Relaxed point defects in MgZn3O4 (P-4m2)

Each is one defect in a periodic cell, named by the atoms that it adds and removes. Nearby atoms may have rearranged, and its site needn't be the most stable one. Unless it was free, the lattice is the bulk crystal's, which may come from another functional.

One O vacancy (Mg16O63Zn48, charge +2), relaxed in r2SCAN:
127
Lattice="6.4619 6.4619 0 -6.4619 6.4619 0 0 0 18.086" pbc="T T T"
O -0.002 0.003 -0.001
O -3.234 3.234 -0.001
O -0.002 3.237 0.006
O 3.228 3.234 -0.001
O -0.002 6.465 0
O -0.002 9.693 0.006
Zn -0.002 1.617 1.122
Zn -3.232 4.853 1.12
Zn -0.002 4.856 1.126
Zn 3.228 4.853 1.12
Zn -3.232 8.077 1.12
Zn -0.003 8.074 1.126
Zn 3.227 8.077 1.12
Zn -0.002 11.314 1.122
O -4.848 4.85 2.272
O 4.845 4.85 2.271
O -1.619 4.851 2.274
O 1.616 4.851 2.274
O -4.848 8.074 2.271
O -1.619 8.073 2.274
O 1.615 8.072 2.274
O 4.844 8.074 2.271
Mg -1.609 3.231 3.347
Mg 1.609 3.231 3.347
Mg -1.609 9.693 3.347
Mg 1.609 9.693 3.347
Mg -4.849 6.462 3.36
Mg -1.616 6.462 3.366
Mg 1.615 6.462 3.366
Mg 4.849 6.462 3.36
O 0 0 4.499
O -3.231 3.23 4.469
O 0 3.237 4.489
O 3.231 3.23 4.468
O -3.239 6.461 4.504
O 0 6.461 4.495
O 3.239 6.461 4.503
O 0 9.686 4.489
Zn -0.001 1.625 5.59
Zn -3.204 4.823 5.577
Zn 0 4.848 5.611
Zn 3.204 4.823 5.578
Zn -3.204 8.1 5.578
Zn 0 8.074 5.611
Zn 3.204 8.099 5.577
Zn 0 11.298 5.589
O -1.608 1.635 6.77
O 1.608 1.635 6.769
O -1.623 4.851 6.771
O 1.623 4.85 6.77
O -1.623 8.072 6.771
O 1.623 8.072 6.77
O -1.607 11.288 6.769
O 1.608 11.288 6.769
Zn -4.501 6.461 7.646
Zn 4.502 6.461 7.647
Zn -1.629 3.253 7.901
Zn 1.629 3.253 7.901
Zn -1.576 6.462 7.886
Zn 1.576 6.461 7.885
Zn -1.629 9.67 7.901
Zn 1.629 9.669 7.9
O -3.231 3.231 9.043
O 0 3.236 9.033
O 3.231 3.231 9.043
O 0 6.462 9.042
O 0 9.687 9.032
O -3.224 6.461 9.052
O 3.224 6.461 9.052
Zn -3.208 4.833 10.186
Zn 3.207 4.833 10.186
Zn -0.001 4.886 10.198
Zn -0.001 8.037 10.198
Zn -3.208 8.09 10.185
Zn 3.208 8.09 10.185
Zn -0.001 1.96 10.439
Zn 0 10.963 10.439
O -1.61 4.839 11.314
O 1.609 4.84 11.314
O -4.827 4.855 11.315
O 4.826 4.854 11.315
O -4.826 8.07 11.314
O -1.611 8.085 11.314
O 1.61 8.085 11.313
O 4.826 8.069 11.315
Zn -1.638 3.258 12.508
Zn 1.637 3.259 12.507
Zn -4.837 6.464 12.496
Zn -1.614 6.462 12.475
Zn 1.611 6.463 12.475
Zn 4.834 6.462 12.497
Zn -1.639 9.666 12.508
Zn 1.639 9.665 12.508
O -0.002 0.001 13.585
O -3.231 3.232 13.615
O 0 3.224 13.58
O 3.23 3.232 13.615
O -3.225 6.463 13.595
O -0.002 6.463 13.59
O 3.222 6.463 13.596
O 0 9.702 13.58
Mg -0.001 1.614 14.725
Mg -0.001 4.847 14.72
Mg -3.231 4.854 14.739
Mg 3.23 4.854 14.739
Mg -3.231 8.072 14.739
Mg -0.001 8.08 14.72
Mg 3.23 8.072 14.739
Mg -0.001 11.312 14.725
O -1.613 1.62 15.813
O 1.611 1.619 15.813
O -1.611 4.849 15.811
O 1.61 4.848 15.811
O -4.851 4.85 15.813
O 4.849 4.851 15.813
O -1.611 8.084 15.811
O 1.61 8.083 15.811
Zn -1.615 3.237 16.966
Zn 1.609 3.236 16.966
Zn -4.851 6.466 16.964
Zn -1.612 6.468 16.96
Zn 1.606 6.467 16.959
Zn 4.846 6.467 16.964
Zn -1.615 9.697 16.966
Zn 1.609 9.696 16.966
O -3.23 6.465 18.078
O 3.225 6.465 18.079

One Mg vacancy (Mg15O64Zn48, charge -2), relaxed in r2SCAN:
127
Lattice="6.4619 6.4619 0 -6.4619 6.4619 0 0 0 18.086" pbc="T T T"
O -3.235 3.25 0.044
O 0.001 3.26 0.036
O 3.238 3.25 0.044
O -3.223 6.442 0.044
O 3.226 6.442 0.045
O 0.002 6.478 0.001
O 0.002 9.676 0.001
O 0.001 12.894 0.035
Zn 0.002 1.615 1.097
Zn 0.002 4.874 1.127
Zn -3.242 8.077 1.107
Zn 0.004 8.077 1.132
Zn 3.247 8.078 1.108
Zn 0.002 11.28 1.127
Zn -3.228 4.846 1.152
Zn 3.234 4.846 1.152
O -1.606 1.615 2.287
O 1.61 1.615 2.286
O -1.604 4.852 2.307
O 1.609 4.852 2.307
O -1.617 8.077 2.289
O 1.622 8.077 2.29
O -1.604 11.302 2.307
O 1.609 11.302 2.307
Mg -1.611 3.228 3.375
Mg 1.613 3.228 3.375
Mg -4.849 6.465 3.375
Mg -1.616 6.468 3.384
Mg 1.619 6.468 3.384
Mg 4.851 6.464 3.375
Mg -1.616 9.686 3.384
Mg 1.619 9.687 3.385
O 0.001 0.002 4.493
O -3.226 3.229 4.495
O 0.001 3.227 4.492
O 3.228 3.229 4.494
O -3.234 6.463 4.494
O 0.001 6.462 4.496
O 3.236 6.462 4.494
O 0.001 9.692 4.496
Zn 0 1.615 5.63
Zn -3.23 4.846 5.633
Zn 0 4.841 5.629
Zn 3.231 4.846 5.634
Zn -3.234 8.077 5.635
Zn 0 8.077 5.631
Zn 3.234 8.077 5.635
Zn 0 11.312 5.629
O -1.612 1.615 6.76
O 1.612 1.615 6.76
O -1.613 4.839 6.762
O 1.613 4.839 6.762
O -4.848 4.854 6.762
O 4.849 4.854 6.762
O -1.613 8.077 6.76
O 1.614 8.077 6.76
Zn -1.608 3.223 7.915
Zn 1.607 3.223 7.915
Zn -4.855 6.469 7.915
Zn -1.604 6.458 7.904
Zn 1.605 6.457 7.904
Zn 4.854 6.469 7.916
Zn -1.605 9.697 7.904
Zn 1.604 9.696 7.904
O 0 0.008 9.033
O 0 3.224 9.033
O -3.225 6.472 9.005
O 0 6.46 9.031
O 3.224 6.471 9.006
O -3.225 9.684 9.005
O 0 9.696 9.03
O 3.224 9.684 9.005
Zn 0.001 1.616 10.216
Zn -3.232 4.847 10.156
Zn 0.001 4.835 10.206
Zn 3.23 4.846 10.157
Zn -3.204 8.078 10.182
Zn 0.001 8.078 10.187
Zn 3.204 8.077 10.182
Zn 0 11.32 10.206
O -4.827 4.839 11.264
O 4.826 4.839 11.264
O -1.636 4.855 11.263
O 1.636 4.854 11.265
O -4.816 8.078 11.273
O -1.602 8.078 11.309
O 1.602 8.078 11.309
O 4.817 8.078 11.272
Zn -1.595 3.209 12.477
Zn 1.597 3.207 12.481
Zn -1.597 6.436 12.453
Zn 1.599 6.436 12.453
Zn -4.864 6.486 12.479
Zn 4.866 6.486 12.478
Zn -1.599 9.72 12.453
Zn 1.599 9.719 12.453
O 0.001 3.418 13.443
O 0 12.737 13.444
O -3.211 6.455 13.571
O 0.001 6.476 13.599
O 3.213 6.455 13.571
O -3.212 9.7 13.572
O 0 9.682 13.597
O 3.214 9.701 13.57
Mg -3.229 4.846 14.7
Mg 0 4.819 14.712
Mg 3.231 4.847 14.701
Mg -3.256 8.077 14.687
Mg 0.002 8.079 14.701
Mg 3.258 8.078 14.685
Mg 0.001 11.337 14.714
O -1.621 4.866 15.826
O 1.622 4.865 15.825
O -1.602 8.078 15.8
O 1.606 8.078 15.801
O -1.622 11.289 15.825
O 1.624 11.29 15.825
O -4.659 8.077 15.95
O 4.66 8.077 15.95
Zn -1.591 3.21 16.919
Zn 1.592 3.21 16.92
Zn -4.869 6.483 16.92
Zn -1.641 6.479 16.949
Zn 1.644 6.477 16.948
Zn 4.871 6.483 16.92
Zn -1.64 9.676 16.948
Zn 1.644 9.678 16.948

One Zn vacancy (Mg16O64Zn47, charge -2), relaxed in r2SCAN:
127
Lattice="6.4619 6.4619 0 -6.4619 6.4619 0 0 0 18.086" pbc="T T T"
O 0.001 6.454 0.001
O 0.001 9.699 0.001
Zn -3.229 4.844 1.103
Zn 3.231 4.843 1.103
Zn -3.216 8.075 1.139
Zn 0.001 8.076 1.15
Zn 3.218 8.075 1.139
Zn 0.001 1.614 1.177
Zn 0.001 4.826 1.175
Zn 0.001 11.327 1.174
O -4.816 4.838 2.229
O 4.818 4.838 2.23
O -1.644 4.854 2.231
O 1.645 4.853 2.231
O -4.822 8.076 2.253
O -1.611 8.077 2.267
O 1.613 8.077 2.268
O 4.824 8.077 2.253
Mg -1.61 3.227 3.407
Mg 1.61 3.227 3.407
Mg -1.604 6.446 3.393
Mg 1.606 6.446 3.393
Mg -4.852 6.463 3.406
Mg 4.852 6.464 3.407
Mg -1.604 9.708 3.393
Mg 1.605 9.708 3.393
O 0 3.442 4.34
O 0.001 12.71 4.338
O -3.213 6.452 4.481
O 0.001 6.488 4.486
O 3.214 6.453 4.481
O -3.212 9.697 4.481
O 0.001 9.663 4.486
O 3.213 9.698 4.481
Zn -3.23 4.843 5.644
Zn 0 4.806 5.632
Zn 3.232 4.843 5.643
Zn -3.267 8.074 5.641
Zn 0.002 8.075 5.635
Zn 3.268 8.076 5.642
Zn 0.001 11.349 5.632
O -1.62 4.871 6.795
O 1.621 4.871 6.794
O -1.599 8.076 6.779
O 1.6 8.076 6.781
O -1.619 11.281 6.794
O 1.62 11.282 6.794
O -4.694 8.076 6.883
O 4.696 8.077 6.883
Zn -1.589 3.211 7.862
Zn 1.59 3.212 7.861
Zn -4.872 6.48 7.863
Zn -1.639 6.478 7.91
Zn 1.641 6.477 7.91
Zn 4.873 6.48 7.862
Zn -1.638 9.674 7.909
Zn 1.639 9.675 7.91
O -3.227 3.247 9.083
O 3.228 3.247 9.083
O 0.001 3.252 9.072
O -3.234 6.444 9.084
O 3.236 6.443 9.084
O 0.001 6.47 9.057
O 0 9.681 9.057
O 0 12.901 9.072
Zn 0 1.615 10.141
Zn -3.247 8.077 10.148
Zn 3.248 8.076 10.148
Zn -3.229 4.845 10.189
Zn 3.234 4.845 10.189
Zn 0.003 4.859 10.171
Zn 0.001 8.076 10.176
Zn 0.002 11.292 10.17
O -1.606 1.615 11.325
O 1.608 1.615 11.324
O -1.606 4.849 11.344
O 1.611 4.849 11.345
O -1.624 8.077 11.324
O 1.625 8.077 11.325
O -1.607 11.305 11.345
O 1.61 11.305 11.344
Zn -1.612 3.225 12.444
Zn 1.614 3.225 12.444
Zn -4.849 6.468 12.444
Zn -1.621 6.469 12.448
Zn 1.622 6.469 12.449
Zn 4.85 6.468 12.444
Zn -1.62 9.685 12.449
Zn 1.622 9.686 12.449
O 0.001 0.001 13.601
O -3.226 3.229 13.606
O 0.001 3.23 13.601
O 3.228 3.229 13.606
O -3.234 6.463 13.605
O 0.001 6.464 13.599
O 3.236 6.464 13.606
O 0.001 9.69 13.599
Mg 0 1.615 14.695
Mg -3.231 4.846 14.704
Mg 0 4.846 14.694
Mg 3.231 4.846 14.704
Mg -3.23 8.077 14.707
Mg 0 8.077 14.696
Mg 3.231 8.077 14.707
Mg 0 11.308 14.694
O -1.61 1.614 15.797
O 1.611 1.614 15.797
O -1.611 4.841 15.802
O 1.611 4.841 15.802
O -1.609 8.076 15.801
O 1.61 8.076 15.801
O -1.611 11.311 15.802
O 1.611 11.311 15.802
Zn -1.602 3.223 16.955
Zn 1.603 3.222 16.955
Zn -4.859 6.467 16.956
Zn -1.599 6.457 16.953
Zn 1.6 6.457 16.953
Zn 4.859 6.467 16.956
Zn -1.599 9.694 16.953
Zn 1.6 9.694 16.953
O -3.227 6.472 18.047
O 3.228 6.471 18.047
O -3.227 9.678 18.046
O 3.228 9.678 18.047
O 0 0.008 18.082
O 0.001 3.222 18.083

One Zn vacancy (Mg16O64Zn47, charge -1, atomic moments summing to 0.9 μB), relaxed in r2SCAN:
127
Lattice="6.4619 6.4619 0 -6.4619 6.4619 0 0 0 18.086" pbc="T T T"
O -0.001 0.006 -0.002
O -0.001 3.222 -0.001
O -0.001 6.455 0.003
O -0.001 9.697 0.003
Zn -3.231 4.845 1.112
Zn 3.23 4.844 1.112
Zn -3.223 8.076 1.14
Zn -0.001 8.076 1.142
Zn 3.222 8.075 1.14
Zn 0 1.614 1.163
Zn -0.001 4.83 1.158
Zn -0.001 11.322 1.158
O -4.826 4.843 2.246
O -1.635 4.846 2.248
O 1.635 4.847 2.248
O 4.825 4.844 2.247
O -4.831 8.077 2.265
O -1.611 8.076 2.277
O 1.61 8.076 2.276
O 4.83 8.077 2.266
Mg -1.623 3.223 3.4
Mg 1.623 3.223 3.399
Mg -1.607 6.448 3.385
Mg 1.61 6.448 3.385
Mg -4.838 6.466 3.398
Mg 4.839 6.466 3.399
Mg -1.607 9.706 3.385
Mg 1.609 9.706 3.385
O 0 3.426 4.37
O 0.001 12.727 4.366
O -3.209 6.451 4.489
O 0.002 6.475 4.499
O 3.211 6.453 4.491
O -3.21 9.698 4.488
O 0.002 9.676 4.499
O 3.211 9.697 4.49
Zn -3.229 4.842 5.645
Zn 0.001 4.818 5.643
Zn 3.233 4.844 5.644
Zn -3.253 8.074 5.63
Zn 0.002 8.076 5.637
Zn 3.254 8.075 5.635
Zn 0.002 11.337 5.641
O -1.615 4.865 6.791
O 1.618 4.865 6.791
O -1.598 8.076 6.774
O 1.6 8.076 6.777
O -1.615 11.288 6.791
O 1.617 11.287 6.791
O -4.696 8.077 6.866
O 4.696 8.077 6.868
Zn -1.593 3.21 7.87
Zn 1.593 3.211 7.87
Zn -4.869 6.481 7.87
Zn -1.636 6.477 7.915
Zn 1.638 6.475 7.916
Zn 4.871 6.481 7.869
Zn -1.635 9.676 7.914
Zn 1.637 9.677 7.915
O 0.002 6.467 9.047
O 0.002 9.683 9.047
O -3.221 3.244 9.065
O 0.001 3.244 9.054
O 3.224 3.246 9.065
O -3.239 6.448 9.065
O 3.243 6.449 9.064
O 0 12.906 9.054
Zn 0.001 1.613 10.15
Zn -3.226 4.846 10.187
Zn 3.237 4.848 10.187
Zn 0.005 4.851 10.172
Zn -3.247 8.078 10.156
Zn 0.001 8.075 10.181
Zn 3.249 8.077 10.157
Zn 0.005 11.298 10.173
O -1.606 1.615 11.316
O 1.608 1.615 11.316
O -1.606 4.849 11.329
O 1.616 4.85 11.327
O -1.625 8.077 11.312
O 1.627 8.077 11.312
O -1.605 11.306 11.329
O 1.615 11.304 11.328
Zn -1.611 3.227 12.447
Zn 1.614 3.228 12.446
Zn -4.848 6.465 12.446
Zn -1.619 6.467 12.449
Zn 1.621 6.467 12.45
Zn 4.851 6.465 12.448
Zn -1.619 9.687 12.45
Zn 1.622 9.687 12.45
O -3.226 3.23 13.599
O 0.002 3.231 13.597
O 3.229 3.23 13.599
O -6.46 6.462 13.598
O -3.233 6.463 13.599
O 0.001 6.464 13.594
O 3.235 6.463 13.599
O 0.001 9.691 13.594
Mg 0 1.616 14.698
Mg -3.231 4.846 14.703
Mg 0 4.847 14.698
Mg 3.231 4.846 14.704
Mg -3.231 8.077 14.704
Mg 0 8.077 14.698
Mg 3.23 8.077 14.705
Mg 0 11.307 14.698
O -1.613 1.614 15.801
O 1.613 1.614 15.801
O -1.613 4.842 15.805
O 1.612 4.842 15.806
O 4.849 4.847 15.806
O -1.612 8.075 15.804
O 1.611 8.075 15.804
O 1.613 11.309 15.806
Zn -1.609 3.224 16.954
Zn 1.607 3.224 16.954
Zn -4.855 6.466 16.954
Zn -1.607 6.458 16.951
Zn 1.604 6.458 16.952
Zn 4.852 6.466 16.954
Zn -1.607 9.692 16.952
Zn 1.605 9.691 16.952
O -3.23 6.47 18.064
O 3.227 6.469 18.064
O -3.23 9.682 18.064
O 3.228 9.682 18.064

One interstitial O atom (Mg16O65Zn48, charge -2), loosely relaxed in r2SCAN:
129
Lattice="6.4619 6.4619 0 -6.4619 6.4619 0 0 0 18.086" pbc="T T T"
O 1.611 1.617 0.002
O -0.198 3.427 0.004
O -3.039 6.269 0
O 3.189 6.504 -0.001
O 0.042 9.647 -0.001
O 3.187 9.649 -0.001
Zn 0.069 1.623 1.09
Zn -3.302 8.075 1.084
Zn -0.028 8.076 1.148
Zn 3.257 8.078 1.149
Zn -3.211 4.787 1.163
Zn -0.022 4.908 1.164
Zn 3.251 4.904 1.162
Zn -0.023 11.248 1.163
O -1.579 1.615 2.287
O 1.616 4.876 2.327
O -1.654 8.076 2.286
O 1.615 8.077 2.306
O 1.614 11.278 2.326
O -1.617 4.847 2.372
O 4.845 4.845 2.37
O 1.613 1.616 2.579
Mg -1.588 3.217 3.391
Mg 1.615 3.273 3.448
Mg -4.848 6.42 3.446
Mg -1.646 6.476 3.392
Mg 1.615 6.479 3.4
Mg 4.873 6.475 3.39
Mg -1.646 9.677 3.39
Mg 1.614 9.675 3.4
O -0.01 6.482 4.516
O 3.239 6.481 4.516
O -0.011 9.673 4.516
O 3.239 9.672 4.516
O -0.017 3.267 4.571
O 3.245 3.267 4.571
O -3.218 6.425 4.57
O -0.018 12.886 4.57
Zn 0.012 1.614 5.619
Zn -3.247 8.077 5.62
Zn -3.218 4.808 5.657
Zn -0.016 4.884 5.658
Zn 3.244 4.883 5.659
Zn -0.016 8.078 5.65
Zn 3.243 8.076 5.65
Zn -0.015 11.271 5.658
O -1.605 1.615 6.791
O 1.614 1.615 6.785
O -1.617 4.846 6.821
O 4.846 4.846 6.821
O 1.614 4.865 6.793
O -1.629 8.077 6.791
O 1.614 8.077 6.783
O 1.615 11.288 6.793
Zn -1.604 3.219 7.918
Zn 1.615 3.233 7.891
Zn -4.847 6.457 7.891
Zn -1.628 6.473 7.919
Zn 1.615 6.472 7.916
Zn 4.859 6.473 7.919
Zn -1.628 9.681 7.919
Zn 1.615 9.681 7.916
O 0.012 0.011 9.042
O -3.23 3.231 9.043
O 0.012 3.218 9.042
O 3.218 3.218 9.042
O -3.243 6.473 9.042
O -0.002 6.461 9.042
O 3.232 6.46 9.042
O -0.001 9.693 9.043
Zn -0.001 1.615 10.194
Zn 0.013 4.834 10.166
Zn 3.221 4.833 10.167
Zn -3.241 4.858 10.167
Zn -3.227 8.077 10.194
Zn 0.013 8.077 10.172
Zn 3.223 8.076 10.172
Zn 0.013 11.319 10.167
O -1.614 4.846 11.262
O 1.617 4.834 11.292
O -4.845 4.857 11.293
O -4.845 8.077 11.299
O -1.596 8.077 11.29
O 1.618 8.076 11.302
O 4.83 8.077 11.292
O -1.614 11.308 11.263
Zn -1.652 3.246 12.427
Zn -1.578 6.448 12.427
Zn 1.618 6.446 12.435
Zn 4.811 6.447 12.428
Zn -1.577 9.706 12.427
Zn 1.619 9.706 12.436
Zn 1.616 3.217 12.466
Zn -4.845 6.475 12.466
O -0.036 3.246 13.514
O -3.194 6.446 13.513
O 6.427 6.447 13.514
O -3.194 9.708 13.513
O 0.02 6.452 13.566
O 3.213 6.452 13.567
O 0.021 9.701 13.566
O 3.213 9.701 13.568
Mg -0.039 1.616 14.64
Mg -3.19 8.076 14.638
Mg 0.014 4.818 14.694
Mg 3.216 4.817 14.694
Mg -3.246 4.875 14.694
Mg 0.019 8.076 14.683
Mg 3.215 8.077 14.685
Mg 0.016 11.336 14.693
O -4.845 8.077 15.509
O -1.616 4.847 15.713
O 4.847 4.847 15.711
O 1.614 4.811 15.797
O -4.846 4.88 15.796
O -1.586 8.077 15.755
O 1.616 8.076 15.777
O 4.819 8.077 15.757
Zn -1.674 3.252 16.922
Zn -1.559 6.442 16.921
Zn 1.615 6.435 16.937
Zn 4.787 6.441 16.922
Zn -1.555 9.715 16.92
Zn 1.614 9.719 16.936
Zn 1.621 3.162 17
Zn -4.853 6.531 17.003
O 3.425 3.425 18.082
O 0.041 6.505 18.084
O -0.193 12.725 18.081

One interstitial O atom (Mg16O65Zn48, charge -1, atomic moments summing to 0.9 μB), loosely relaxed in r2SCAN:
129
Lattice="6.4619 6.4619 0 -6.4619 6.4619 0 0 0 18.086" pbc="T T T"
Zn 0.054 1.615 1.128
Zn -3.288 8.079 1.126
Zn -0.023 8.076 1.145
Zn 3.252 8.078 1.146
Zn -3.221 4.792 1.166
Zn -0.01 4.901 1.167
Zn 3.241 4.901 1.167
Zn -0.011 11.252 1.167
O -1.582 1.615 2.279
O -1.616 4.846 2.336
O 4.846 4.846 2.337
O 1.615 4.866 2.317
O -1.651 8.077 2.278
O 1.614 8.077 2.29
O 1.615 11.289 2.316
O 1.614 1.616 2.527
Mg -1.597 3.221 3.397
Mg -1.635 6.47 3.396
Mg 1.615 6.477 3.402
Mg 4.864 6.47 3.396
Mg -1.635 9.683 3.396
Mg 1.615 9.678 3.401
Mg 1.615 3.266 3.457
Mg -4.847 6.427 3.456
O -0.007 6.478 4.507
O 3.236 6.478 4.507
O -0.007 9.676 4.506
O 3.236 9.676 4.506
O -0.018 3.261 4.553
O 3.248 3.261 4.554
O -3.214 6.431 4.552
O -0.019 12.893 4.553
Zn 0.004 1.615 5.628
Zn -3.237 8.076 5.628
Zn -3.218 4.814 5.659
Zn -0.014 4.878 5.66
Zn 3.244 4.878 5.66
Zn -0.014 8.077 5.652
Zn 3.242 8.077 5.652
Zn -0.014 11.276 5.659
O -1.609 1.615 6.788
O 1.614 1.614 6.774
O -1.617 4.846 6.813
O 4.846 4.846 6.814
O 1.615 4.861 6.786
O -1.625 8.077 6.788
O 1.614 8.076 6.777
O 1.615 11.292 6.786
Zn -1.605 3.22 7.921
Zn 1.615 3.23 7.892
Zn -4.847 6.46 7.893
Zn -1.627 6.472 7.922
Zn 1.615 6.471 7.915
Zn 4.857 6.472 7.921
Zn -1.627 9.682 7.921
Zn 1.615 9.682 7.915
O 0.012 0.011 9.043
O -3.231 3.23 9.043
O 0.012 3.219 9.043
O 3.218 3.219 9.043
O -3.243 6.473 9.043
O -0.001 6.462 9.043
O 3.231 6.461 9.043
O -0.001 9.692 9.043
Zn 0 1.615 10.193
Zn 0.01 4.835 10.165
Zn 3.221 4.835 10.165
Zn -3.241 4.855 10.165
Zn -3.229 8.077 10.194
Zn 0.01 8.077 10.173
Zn 3.222 8.076 10.172
Zn 0.011 11.317 10.166
O 1.616 1.615 11.31
O -4.846 4.849 11.298
O -1.615 4.846 11.273
O 1.616 4.842 11.298
O 4.847 4.846 11.273
O -1.599 8.077 11.3
O 1.616 8.077 11.308
O 4.832 8.077 11.3
Zn -1.648 3.244 12.427
Zn -1.582 6.448 12.427
Zn 4.814 6.448 12.427
Zn 1.617 6.452 12.438
Zn -1.582 9.706 12.428
Zn 1.617 9.701 12.438
Zn 1.616 3.227 12.456
Zn -4.845 6.464 12.455
O -0.029 3.249 13.531
O -3.201 6.443 13.53
O 6.433 6.443 13.53
O -3.201 9.711 13.53
O 0.016 6.459 13.581
O 3.216 6.459 13.581
O 0.017 9.695 13.581
O 3.216 9.695 13.582
Mg -0.034 1.615 14.624
Mg -3.197 8.077 14.624
Mg 0.007 4.829 14.687
Mg 3.223 4.829 14.687
Mg -3.239 4.864 14.687
Mg 0.01 8.077 14.694
Mg 3.221 8.077 14.694
Mg 0.008 11.325 14.687
O -4.846 8.076 15.558
O -1.616 4.847 15.742
O 4.847 4.846 15.741
O 1.615 4.807 15.803
O -4.846 4.885 15.802
O -1.607 8.077 15.774
O 1.616 8.077 15.797
O 4.839 8.077 15.774
Zn -1.646 3.247 16.924
Zn -1.586 6.446 16.923
Zn 1.615 6.439 16.944
Zn 4.815 6.445 16.924
Zn -1.585 9.709 16.923
Zn 1.615 9.716 16.944
Zn 1.617 3.183 16.961
Zn -4.848 6.509 16.961
O 1.612 1.615 18.057
O -0.115 3.392 18.076
O 3.346 3.394 18.074
O -3.118 6.301 18.074
O 0.017 6.492 18.079
O 3.212 6.494 18.08
O 0.018 9.66 18.079
O 3.213 9.662 18.08
O -0.114 12.757 18.072

One interstitial Mg atom (Mg17O64Zn48, charge +2), relaxed in r2SCAN:
129
Lattice="6.4619 6.4619 0 -6.4619 6.4619 0 0 0 18.086" pbc="T T T"
O -6.414 6.456 0.027
O -3.283 6.461 0.026
Zn -0.218 1.801 1.134
Zn -3.007 4.663 1.129
Zn 0.035 4.879 1.143
Zn 3.192 4.875 1.144
Mg -4.847 6.46 1.088
Zn 0.038 8.046 1.143
Zn 3.196 8.045 1.143
Zn -3.003 8.257 1.121
Zn -0.23 11.127 1.11
O -4.842 4.942 2.239
O -4.849 7.984 2.234
O -1.558 4.836 2.332
O 1.615 4.827 2.293
O 4.793 4.837 2.326
O -1.559 8.086 2.328
O 1.617 8.095 2.291
O 4.791 8.087 2.331
Mg 1.617 3.201 3.402
Mg 1.617 6.462 3.421
Mg 1.616 9.722 3.399
Mg -1.616 3.231 3.49
Mg -1.591 6.463 3.458
Mg 4.823 6.461 3.457
Mg -1.613 9.693 3.485
Mg -4.845 6.459 3.679
O 0.023 3.209 4.506
O -3.254 3.253 4.508
O 0.022 6.462 4.52
O 3.211 6.461 4.52
O -3.25 9.671 4.505
O 0.023 9.716 4.506
O -3.177 6.463 4.572
O 6.409 6.463 4.571
Zn -0.024 1.64 5.726
Zn -3.207 4.823 5.726
Zn 0.026 4.842 5.673
Zn 3.207 4.841 5.673
Zn -3.207 8.102 5.726
Zn 0.026 8.083 5.673
Zn 3.205 8.081 5.673
Zn -0.022 11.284 5.726
O 1.615 1.615 6.79
O -4.846 4.847 6.791
O -1.583 4.836 6.795
O 1.616 4.84 6.801
O 4.816 4.836 6.795
O -1.582 8.086 6.795
O 1.616 8.081 6.802
O 4.814 8.086 6.795
Zn 1.616 3.232 7.945
Zn -4.847 6.462 7.937
Zn -1.596 6.461 7.929
Zn 1.616 6.46 7.937
Zn 4.827 6.461 7.929
Zn 1.616 9.69 7.945
Zn -1.615 3.23 7.951
Zn -1.615 9.691 7.951
O -3.223 6.46 9.035
O 6.454 6.46 9.036
O -3.232 3.234 9.058
O 0.002 3.224 9.058
O 0.005 6.459 9.052
O 3.226 6.46 9.053
O -3.232 9.686 9.058
O 0.002 9.695 9.058
Zn 0.006 1.604 10.176
Zn 0 4.847 10.177
Zn 3.232 4.846 10.177
Zn -3.237 4.854 10.175
Zn -3.238 8.065 10.175
Zn -0.001 8.072 10.177
Zn 3.231 8.072 10.177
Zn 0.006 11.315 10.176
O 1.616 1.618 11.314
O -1.621 4.85 11.3
O 1.616 4.854 11.299
O -1.622 8.069 11.3
O 1.616 8.066 11.3
O 4.852 8.071 11.301
O -1.61 11.31 11.302
O 1.616 11.302 11.314
Zn -1.616 3.23 12.4
Zn 1.616 3.248 12.413
Zn -4.846 6.459 12.415
Zn -1.612 6.459 12.417
Zn 1.615 6.459 12.422
Zn 4.84 6.459 12.416
Zn -1.617 9.689 12.4
Zn 1.615 9.672 12.413
O -0.006 3.256 13.563
O 3.236 3.254 13.566
O -6.458 6.461 13.581
O -3.236 6.461 13.581
O -0.003 6.461 13.574
O 3.233 6.462 13.575
O -0.007 9.666 13.563
O 3.237 9.669 13.564
Mg -0.02 1.64 14.615
Mg -3.214 4.823 14.618
Mg -3.215 8.099 14.619
Mg -0.02 11.283 14.615
Mg 0 4.858 14.66
Mg 3.23 4.858 14.66
Mg 0 8.065 14.661
Mg 3.23 8.066 14.659
O 1.612 1.671 15.748
O 1.613 11.252 15.747
O -1.6 1.6 15.79
O -1.632 4.861 15.79
O 1.615 4.861 15.79
O 4.862 4.862 15.79
O -1.632 8.059 15.789
O 1.616 8.061 15.79
Zn -4.867 6.461 16.613
Zn -1.616 9.69 16.849
Zn -1.615 3.23 16.853
Zn 1.613 3.266 16.906
Zn -1.616 6.46 16.914
Zn 1.613 6.461 16.923
Zn 4.834 6.463 16.912
Zn 1.618 9.657 16.905
O -0.012 3.278 18.048
O 3.242 3.279 18.045
O -0.011 9.64 18.042
O 3.243 9.644 18.048
O -0.019 6.462 18.077
O 3.245 6.46 18.079
